Relaxed structures: Pm-3m PbTiO3(100) on C2/m AlNbO4(001)

3 cells of PbTiO3(100) on 2 of AlNbO4(001), with [010] along [010]; the film is strained by +2.7% and −4.5% in the plane and +1.0% along its normal. The learned potential PET-MAD placed the film on the substrate, for up to three pairs of terminations. DFT then relaxed up to 6 Å on each side of the interface, with the rest of the substrate held and the rest of the film rigid, and the same atoms of each slab alone.

The interface (12 Al, 12 Nb, 93 O, 15 Pb and 15 Ti atoms), relaxed in r2SCAN+rVV10:
147
Lattice="3.7549 0 0 0 12.1071 0 0 0 50.4" pbc="T T F"
O 1.876 2.042 6.867
O 3.754 8.096 6.867
O 0 4.274 7
O 1.877 10.327 7
O 1.878 5.829 7.123
O 0 11.882 7.123
Al 1.878 3.841 7.247
Al 0.001 9.894 7.247
Nb 1.877 0.303 7.514
Nb 3.754 6.357 7.514
O 1.876 3.739 9.037
O 3.754 9.792 9.037
O 1.876 0.436 9.302
O 3.754 6.489 9.302
Nb 1.875 3.883 10.82
Nb 3.752 9.937 10.82
O 3.753 4.408 11.018
O 1.876 10.462 11.018
Al 1.877 0.291 11.153
Al 0 6.345 11.153
O 1.876 2.115 11.408
O 1.878 6.001 11.376
O 3.754 8.168 11.408
O 0.001 12.054 11.376
O 1.877 0.173 13.133
O 1.877 4.049 13.102
O 0 6.227 13.133
O 0 10.102 13.102
Al 1.877 5.876 13.344
Al 0 11.929 13.344
O 0 1.758 13.512
O 1.877 7.811 13.512
Nb 1.877 2.283 13.719
Nb 0 8.337 13.719
O 1.877 5.721 15.17
O 0 11.775 15.17
O 1.877 2.424 15.506
O 0 8.478 15.506
Nb 1.877 5.863 16.958
Nb 0 11.916 16.958
O 1.877 0.335 17.164
O 0 6.388 17.164
Al 1.877 2.27 17.332
Al 0 8.323 17.332
O 0 1.919 17.543
O 1.877 7.973 17.543
O 1.877 4.097 17.574
O 0 10.15 17.574
O 1.877 2.155 19.29
O 1.877 6.035 19.292
O 3.754 8.203 19.305
O 0 12.088 19.263
Al 0 1.817 19.487
Al 1.877 7.856 19.515
O 0 3.757 19.637
O 1.878 9.787 19.665
Nb 1.877 4.26 19.894
Nb 0 10.318 19.869
O 0 1.71 21.308
O 1.878 7.726 21.378
O 1.878 4.322 21.681
O 0.001 10.42 21.653
Nb 0.001 1.83 23.09
Nb 1.879 7.896 23.154
O 0.001 8.392 23.371
O 0.002 3.849 23.481
Al 1.879 4.215 23.542
Al 0.001 10.398 23.49
O 0.001 0.078 23.6
O 1.879 2.185 23.689
O 1.878 10.009 23.666
O 1.879 6.085 23.761
O 0.001 10.162 25.433
O 1.878 4.179 25.526
O 0.001 2.017 25.608
O 1.879 8.074 25.56
Ti 1.879 1.677 25.77
Ti 1.878 6.035 25.762
Ti 1.878 9.907 25.758
O 0.001 6.149 25.938
O 1.879 12.043 25.912
Pb 0.001 3.838 27.32
O 1.879 2.104 27.619
O 1.879 10.014 27.647
O 1.879 6.124 27.75
Pb 0.001 11.875 27.729
Pb 0.001 7.776 27.756
O 1.879 0.039 29.635
O 0.002 2.067 29.645
Ti 1.879 1.902 29.672
O 1.879 4.03 29.72
Ti 1.879 5.834 29.694
O 0.002 6.16 29.709
O 1.879 8.11 29.731
Ti 1.879 9.918 29.711
O 0.002 10.187 29.654
O 1.879 1.944 31.658
Pb 0.002 3.962 31.658
O 1.879 5.979 31.658
Pb 0.002 7.997 31.658
O 1.879 10.015 31.658
Pb 0.002 12.033 31.658
O 0.002 1.944 33.643
Ti 1.879 1.944 33.643
O 1.879 3.962 33.643
O 0.002 5.979 33.643
Ti 1.879 5.979 33.643
O 1.879 7.997 33.643
O 0.002 10.015 33.643
Ti 1.879 10.015 33.643
O 1.879 12.033 33.643
O 1.879 1.944 35.628
Pb 0.002 3.962 35.628
O 1.879 5.979 35.628
Pb 0.002 7.997 35.628
O 1.879 10.015 35.628
Pb 0.002 12.033 35.628
O 0.002 1.944 37.613
Ti 1.879 1.944 37.613
O 1.879 3.962 37.613
O 0.002 5.979 37.613
Ti 1.879 5.979 37.613
O 1.879 7.997 37.613
O 0.002 10.015 37.613
Ti 1.879 10.015 37.613
O 1.879 12.033 37.613
Pb 0.009 0.131 39.564
O 1.872 1.835 39.596
Pb 0.009 4.166 39.564
O 1.872 5.871 39.596
Pb 0.009 8.202 39.564
O 1.872 9.907 39.596
O 0 1.711 41.606
Ti 1.877 2.078 41.629
O 1.875 3.862 41.614
O 0 5.747 41.606
Ti 1.877 6.113 41.629
O 1.875 7.898 41.614
O 0 9.783 41.606
Ti 1.877 10.149 41.629
O 1.875 11.934 41.614
Pb 0.002 0.35 43.538
O 1.878 1.782 43.523
Pb 0.002 4.386 43.538
O 1.878 5.817 43.523
Pb 0.002 8.421 43.538
O 1.878 9.853 43.523

The strained slab of Pm-3m PbTiO3(100) alone (45 O, 15 Pb and 15 Ti atoms), relaxed in r2SCAN+rVV10:
75
Lattice="3.7549 0 0 0 12.1071 0 0 0 32" pbc="T T F"
O 0.004 1.806 7.011
O 0.003 5.841 7.011
O 0.003 9.877 7.011
O 1.881 3.85 7.247
O 1.881 7.885 7.247
O 1.881 11.922 7.247
Ti 1.879 2.058 7.279
Ti 1.879 6.093 7.28
Ti 1.879 10.13 7.279
Pb 0.002 0.084 8.999
Pb 0.002 4.119 8.999
Pb 0.002 8.155 8.996
O 1.881 1.86 9.121
O 1.881 5.895 9.121
O 1.881 9.931 9.121
O 0.003 1.794 11.116
O 0.003 5.829 11.117
O 0.003 9.866 11.117
Ti 1.879 2.052 11.167
O 1.88 3.868 11.164
Ti 1.879 6.088 11.167
O 1.88 7.904 11.165
Ti 1.879 10.123 11.167
O 1.88 11.939 11.164
O 1.88 1.952 13.112
Pb 0.003 3.97 13.112
O 1.88 5.988 13.112
Pb 0.003 8.006 13.112
O 1.88 10.024 13.112
Pb 0.003 12.042 13.112
O 0.003 1.952 15.097
Ti 1.88 1.952 15.097
O 1.88 3.97 15.097
O 0.003 5.988 15.097
Ti 1.88 5.988 15.097
O 1.88 8.006 15.097
O 0.003 10.024 15.097
Ti 1.88 10.024 15.097
O 1.88 12.042 15.097
O 1.88 1.952 17.082
Pb 0.003 3.97 17.082
O 1.88 5.988 17.082
Pb 0.003 8.006 17.082
O 1.88 10.024 17.082
Pb 0.003 12.042 17.082
O 0.003 1.952 19.067
Ti 1.88 1.952 19.067
O 1.88 3.97 19.067
O 0.003 5.988 19.067
Ti 1.88 5.988 19.067
O 1.88 8.006 19.067
O 0.003 10.024 19.067
Ti 1.88 10.024 19.067
O 1.88 12.042 19.067
Pb 0.011 0.139 21.017
Pb 0.011 4.175 21.017
Pb 0.011 8.21 21.017
O 1.873 1.844 21.05
O 1.873 5.88 21.05
O 1.873 9.915 21.05
O 0.001 1.72 23.06
Ti 1.878 2.086 23.083
O 1.876 3.871 23.068
O 0.001 5.755 23.06
Ti 1.878 6.122 23.083
O 1.876 7.907 23.068
O 0.001 9.791 23.06
Ti 1.878 10.158 23.083
O 1.876 11.942 23.068
Pb 0.003 0.359 24.992
O 1.879 1.79 24.977
Pb 0.003 4.394 24.992
O 1.879 5.826 24.977
Pb 0.003 8.43 24.992
O 1.879 9.862 24.977

The interface (12 Al, 12 Nb, 93 O, 15 Pb and 15 Ti atoms), relaxed in r2SCAN+rVV10:
147
Lattice="3.7549 0 0 0 12.1071 0 0 0 50.4" pbc="T T F"
O 1.876 2.042 6.521
O 3.754 8.096 6.521
O 0 4.274 6.654
O 1.877 10.327 6.654
O 1.878 5.829 6.777
O 0 11.882 6.777
Al 1.878 3.841 6.902
Al 0.001 9.894 6.902
Nb 1.877 0.303 7.168
Nb 3.754 6.357 7.168
O 1.876 3.739 8.691
O 3.754 9.792 8.691
O 1.876 0.436 8.957
O 3.754 6.489 8.957
Nb 1.875 3.883 10.474
Nb 3.752 9.937 10.474
O 3.753 4.408 10.672
O 1.876 10.462 10.672
Al 1.877 0.291 10.807
Al 0 6.345 10.807
O 1.878 6.001 11.03
O 0.001 12.054 11.03
O 1.876 2.115 11.062
O 3.754 8.168 11.062
O 1.877 0.173 12.788
O 1.877 4.049 12.757
O 0 6.227 12.788
O 0 10.102 12.757
Al 1.877 5.876 12.998
Al 0 11.929 12.998
O 0 1.758 13.166
O 1.877 7.811 13.166
Nb 1.877 2.283 13.373
Nb 0 8.337 13.373
O 1.877 5.721 14.825
O 0 11.775 14.825
O 1.877 2.424 15.16
O 0 8.478 15.16
Nb 1.877 5.863 16.612
Nb 0 11.916 16.612
O 1.877 0.335 16.819
O 0 6.388 16.819
Al 1.877 2.27 16.987
Al 0 8.323 16.987
O 0 1.919 17.197
O 1.877 4.097 17.228
O 1.877 7.973 17.197
O 0 10.15 17.228
O 1.878 6.038 18.873
O 1.879 2.142 18.959
O 3.754 8.214 18.959
O 0 12.081 18.982
Al 1.877 7.874 19.143
Al 0.002 1.791 19.201
O 0.001 3.73 19.284
Nb 1.879 4.262 19.444
O 1.877 9.794 19.376
Nb 3.754 10.321 19.637
O 1.873 7.644 20.964
O 0.009 1.715 21.072
O 1.879 4.427 21.219
O 3.753 10.428 21.422
Nb 1.871 7.806 22.735
Nb 0.011 1.868 22.857
Al 1.877 4.315 22.966
O 1.885 2.377 23.223
O 0.002 3.952 23.227
O 3.749 8.254 23.165
O 1.869 9.85 23.337
O 1.882 6.071 23.435
Al 3.75 10.315 23.39
O 3.723 0.11 23.494
O 3.738 10.21 25.316
Pb 2.146 0.347 25.747
O 0.021 2.114 25.745
Pb 1.888 8.813 25.754
Pb 1.975 4.837 25.897
O 0.049 6.264 25.973
Ti 0.069 2.379 27.539
O 1.908 10.296 27.529
O 0.003 0.168 27.705
O 1.923 2.124 27.818
O 0.019 4.216 27.779
Ti 0.058 6.565 27.78
O 0.032 8.391 27.802
O 1.925 6.198 27.903
Ti 0.043 10.465 27.964
Pb 2.072 4.343 29.712
Pb 1.942 0.612 29.788
O 0.027 2.238 29.839
O 0.023 6.405 29.847
O 0.037 10.355 29.77
Pb 1.948 8.286 29.935
O 0.046 0.311 31.803
Ti 0.046 2.329 31.803
O 1.924 2.329 31.803
O 0.046 4.347 31.803
Ti 0.046 6.364 31.803
O 1.924 6.364 31.803
O 0.046 8.382 31.803
Ti 0.046 10.4 31.803
O 1.924 10.4 31.803
Pb 1.924 0.311 33.788
O 0.046 2.329 33.788
Pb 1.924 4.347 33.788
O 0.046 6.364 33.788
Pb 1.924 8.382 33.788
O 0.046 10.4 33.788
O 0.046 0.311 35.774
Ti 0.046 2.329 35.774
O 1.924 2.329 35.774
O 0.046 4.347 35.774
Ti 0.046 6.364 35.774
O 1.924 6.364 35.774
O 0.046 8.382 35.774
Ti 0.046 10.4 35.774
O 1.924 10.4 35.774
Pb 1.924 0.311 37.759
O 0.046 2.329 37.759
Pb 1.924 4.347 37.759
O 0.046 6.364 37.759
Pb 1.924 8.382 37.759
O 0.046 10.4 37.759
O 0.044 0.412 39.704
Ti 0.048 2.23 39.699
O 1.924 2.49 39.749
O 0.044 4.448 39.704
Ti 0.048 6.266 39.699
O 1.924 6.526 39.749
O 0.044 8.483 39.704
Ti 0.048 10.302 39.699
O 1.924 10.562 39.749
O 0.043 2.422 41.743
O 0.043 6.457 41.743
O 0.043 10.493 41.743
Pb 1.929 0.142 41.855
Pb 1.929 4.178 41.855
Pb 1.929 8.213 41.855
O 0.046 0.42 43.624
Ti 0.049 2.215 43.585
O 0.046 4.455 43.624
Ti 0.049 6.251 43.585
O 0.046 8.491 43.624
Ti 0.049 10.287 43.585
O 1.926 2.461 43.864
O 1.926 6.496 43.864
O 1.926 10.532 43.864

The strained slab of Pm-3m PbTiO3(100) alone (45 O, 15 Pb and 15 Ti atoms), relaxed in r2SCAN+rVV10:
75
Lattice="3.7549 0 0 0 12.1071 0 0 0 32" pbc="T T F"
O 0.047 2.481 7.023
Pb 1.926 3.919 7.007
O 0.047 6.517 7.023
Pb 1.926 7.955 7.007
O 0.048 10.553 7.023
Pb 1.927 11.991 7.007
O 0.046 0.406 8.929
Ti 0.048 2.199 8.917
O 1.924 2.557 8.943
O 0.046 4.442 8.929
Ti 0.048 6.234 8.917
O 1.925 6.592 8.943
O 0.047 8.478 8.929
Ti 0.048 10.27 8.917
O 1.925 10.628 8.943
Pb 1.926 0.12 10.984
O 0.047 2.427 10.953
Pb 1.926 4.156 10.984
O 0.047 6.462 10.953
Pb 1.927 8.192 10.984
O 0.047 10.498 10.953
O 0.048 0.305 12.932
Ti 0.048 2.323 12.932
O 1.925 2.323 12.932
O 0.048 4.341 12.932
Ti 0.048 6.359 12.932
O 1.925 6.359 12.932
O 0.048 8.376 12.932
Ti 0.048 10.394 12.932
O 1.925 10.394 12.932
Pb 1.925 0.305 14.917
O 0.048 2.323 14.917
Pb 1.925 4.341 14.917
O 0.048 6.359 14.917
Pb 1.925 8.376 14.917
O 0.048 10.394 14.917
O 0.048 0.305 16.902
Ti 0.048 2.323 16.902
O 1.925 2.323 16.902
O 0.048 4.341 16.902
Ti 0.048 6.359 16.902
O 1.925 6.359 16.902
O 0.048 8.376 16.902
Ti 0.048 10.394 16.902
O 1.925 10.394 16.902
Pb 1.925 0.305 18.887
O 0.048 2.323 18.887
Pb 1.925 4.341 18.887
O 0.048 6.359 18.887
Pb 1.925 8.376 18.887
O 0.048 10.394 18.887
O 0.045 0.406 20.832
Ti 0.049 2.224 20.828
O 0.045 4.442 20.832
Ti 0.049 6.26 20.828
O 0.045 8.477 20.832
Ti 0.049 10.296 20.828
O 1.925 2.484 20.878
O 1.925 6.52 20.878
O 1.925 10.556 20.878
O 0.044 2.416 22.871
O 0.044 6.452 22.871
O 0.044 10.487 22.871
Pb 1.93 0.136 22.984
Pb 1.93 4.172 22.984
Pb 1.93 8.207 22.984
Ti 0.05 2.209 24.714
Ti 0.05 6.245 24.714
Ti 0.05 10.28 24.714
O 0.047 0.414 24.753
O 0.047 4.449 24.753
O 0.047 8.485 24.753
O 1.927 2.455 24.992
O 1.927 6.49 24.992
O 1.927 10.526 24.992
